Relaxed surfaces of LuVO4 (I41/amd)

Miller indices refer to the conventional cell with roughly a = 7.0 Å, c = 6.2 Å. A slab's termination, or an adsorbate's site, needn't be the most stable one. Unless it was free, the lattice is the bulk crystal's, which may come from another functional.

A (110) slab (6 Lu, 24 O and 6 V atoms), relaxed in r2SCAN+rVV10:
36
Lattice="5.8357 0 0 -2.539 5.2544 0 0 0 29.4509" pbc="T T F"
O -0.276 3.253 7.569
O 2.303 4.629 7.569
V 1.014 3.941 8.427
Lu -0.635 1.314 8.664
O 3.245 0.112 9.397
O 1.322 2.516 9.397
O 0.416 0.12 10.124
O 4.15 2.507 10.124
Lu 2.283 1.314 10.983
V -1.904 3.941 11.032
O 2.579 3.516 11.959
O -0.552 4.365 11.959
O 3.839 0.877 12.553
O 0.727 1.75 12.553
V -0.635 1.314 13.479
Lu 1.014 3.941 13.501
O -0.843 2.728 14.41
O 2.87 5.154 14.41
O 2.075 2.728 15.041
O -0.048 5.154 15.041
V 2.283 1.314 15.972
Lu -1.904 3.941 15.95
O 0.921 0.877 16.898
O 3.645 1.75 16.898
O -0.339 3.516 17.491
O 2.366 4.365 17.491
V 1.014 3.941 18.418
Lu -0.635 1.314 18.468
O 3.334 0.12 19.327
O 1.233 2.507 19.327
O 0.327 0.112 20.054
O 4.239 2.516 20.054
Lu 2.283 1.314 20.787
V -1.904 3.941 21.024
O 2.642 3.253 21.882
O -0.615 4.629 21.882

A (100) slab (10 Lu, 40 O and 10 V atoms), relaxed in r2SCAN+rVV10 with the first 16 atoms held:
60
Lattice="6.203 0 0 0 6.9909 0 0 0 31.8417" pbc="T T F"
O 2.787 1.748 13.735
O 3.416 5.243 13.735
O 0.314 1.748 14.611
O 5.889 5.243 14.611
O 4.338 0.438 15.921
Lu 2.326 1.748 15.921
V 5.428 1.748 15.921
O 4.338 3.058 15.921
O 1.865 3.933 15.921
V 0.775 5.243 15.921
Lu 3.877 5.243 15.921
O 1.865 6.553 15.921
O 0.314 1.748 17.231
O 5.889 5.243 17.231
O 2.787 1.748 18.106
O 3.416 5.243 18.106
O 0.412 1.748 7.671
O 5.791 5.243 7.671
O 4.304 0.448 8.808
O 4.304 3.047 8.808
O 1.899 3.944 8.808
O 1.899 6.543 8.808
V 5.452 1.748 8.851
V 0.751 5.243 8.851
Lu 2.299 1.748 9.001
Lu 3.904 5.243 9.001
O 0.287 1.748 10.238
O 5.916 5.243 10.238
O 2.77 1.748 11.122
O 3.433 5.243 11.122
O 4.96 0.437 12.434
Lu 0.76 1.748 12.41
V 3.875 1.748 12.43
O 4.96 3.059 12.434
O 1.243 3.932 12.434
V 2.328 5.243 12.43
Lu 5.443 5.243 12.41
O 1.243 6.554 12.434
O 4.96 0.437 19.407
Lu 0.76 1.748 19.432
V 3.875 1.748 19.411
O 4.96 3.059 19.407
O 1.243 3.932 19.407
V 2.328 5.243 19.411
Lu 5.443 5.243 19.432
O 1.243 6.554 19.407
O 2.77 1.748 20.719
O 3.433 5.243 20.719
O 0.287 1.748 21.603
O 5.916 5.243 21.603
Lu 2.299 1.748 22.841
Lu 3.904 5.243 22.841
O 4.304 0.448 23.034
V 5.452 1.748 22.991
O 4.304 3.047 23.034
O 1.899 3.944 23.034
V 0.751 5.243 22.991
O 1.899 6.543 23.034
O 0.412 1.748 24.17
O 5.791 5.243 24.17
